Relaxed point defects in KPd2 (P63/mmc)

Each is one defect in a periodic cell, named by the atoms that it adds and removes. Nearby atoms may have rearranged, and its site needn't be the most stable one. Unless it was free, the lattice is the bulk crystal's, which may come from another functional.

One interstitial H atom (HK12Pd24, net moment 2.1 μB), relaxed in r2SCAN with the lattice free:
37
Lattice="0 0 9.1019 8.3618 4.8277 0 -8.3618 4.8277 0" pbc="T T T"
K -5.576 3.261 0.528
K -0.002 3.261 0.555
K 5.573 3.261 0.555
Pd 1.367 0.836 2.244
Pd -1.405 0.853 2.245
Pd -2.787 3.289 2.244
Pd 2.786 3.25 2.245
Pd -4.158 5.664 2.244
Pd -1.386 5.681 2.245
Pd 1.414 5.66 2.244
Pd 4.157 5.66 2.244
Pd -0.004 8.116 2.244
K -5.576 3.261 3.939
K -0.002 3.261 3.935
K 5.573 3.261 3.935
Pd -0.059 0.076 4.51
Pd 2.786 4.804 4.51
Pd -2.732 4.904 4.51
K -2.831 1.676 5.101
K -5.576 6.432 5.101
K 0.04 6.504 5.101
H -5.576 3.262 6.693
Pd -0.06 1.661 6.795
Pd 1.413 4.012 6.795
Pd 4.158 4.012 6.795
Pd -7.09 4.135 6.794
Pd -4.063 4.135 6.794
Pd -1.359 4.112 6.795
Pd 6.93 4.112 6.795
Pd 2.786 6.342 6.794
Pd -2.731 6.489 6.795
K -2.829 1.675 8.489
K -5.576 6.434 8.489
K 0.038 6.503 8.489
Pd -0.059 0.076 9.081
Pd 2.786 4.804 9.081
Pd -2.732 4.904 9.081
